Relaxed structures: P4/nmm LaOBr(001) on Fm-3m CaS(100)

1 cell of LaOBr(001) on 1 of CaS(100), with [010] along [011]; the film is strained by −3.0% and −3.0% in the plane and +5.0% along its normal. The learned potential PET-MAD placed the film on the substrate, for up to three pairs of terminations. DFT then relaxed up to 6 Å on each side of the interface, with the rest of the substrate held and the rest of the film rigid, and the same atoms of each slab alone.

The interface (6 Br, 7 Ca, 6 La, 6 O and 7 S atoms), relaxed in r2SCAN+rVV10:
32
Lattice="4.0193 0 0 0 4.0193 0 0 0 56" pbc="T T F"
S 2.013 2.008 7.396
Ca 0.003 4.017 7.478
Ca 2.012 2.009 10.236
S 0.001 4.019 10.271
Ca 0 0 13.094
S 2.01 2.01 13.094
S 0 0 15.936
Ca 2.01 2.01 15.936
Ca 0 0 18.778
S 2.01 2.01 18.778
S 4.018 0 21.602
Ca 2.009 2.01 21.631
Ca 4.017 0 24.376
S 2.007 2.009 24.504
Br 4.013 0 27.378
La 2.003 2.009 28.905
O 2.003 0 30.16
O 4.013 2.009 30.16
La 4.013 0 31.405
Br 2.003 2.01 32.975
Br 4.013 0 35.149
La 2.003 2.01 36.702
O 4.013 2.01 37.948
O 2.003 4.019 37.95
La 4.012 0 39.195
Br 2.003 2.01 40.747
Br 4.013 0 42.922
La 2.003 2.011 44.473
O 2.007 0.002 45.726
O 4.018 2.012 45.725
La 4.013 0.001 46.974
Br 2.002 2.013 48.611

The strained slab of P4/nmm LaOBr(001) alone (6 Br, 6 La and 6 O atoms), relaxed in r2SCAN+rVV10:
18
Lattice="4.0193 0 0 0 4.0193 0 0 0 34.56" pbc="T T F"
Br 4.009 4.018 6.613
La 2 2.007 8.249
O 4.011 2.008 9.496
O 2.001 4.018 9.497
La 4.01 4.018 10.747
Br 2 2.007 12.308
Br 4.009 4.017 14.482
La 1.999 2.007 16.035
O 4.009 2.008 17.281
O 1.999 4.016 17.282
La 4.009 4.017 18.528
Br 2 2.007 20.08
Br 4.009 4.017 22.255
La 2 2.009 23.806
O 4.014 2.009 25.057
O 2.004 4.019 25.059
La 4.01 4.018 26.307
Br 1.999 2.01 27.944
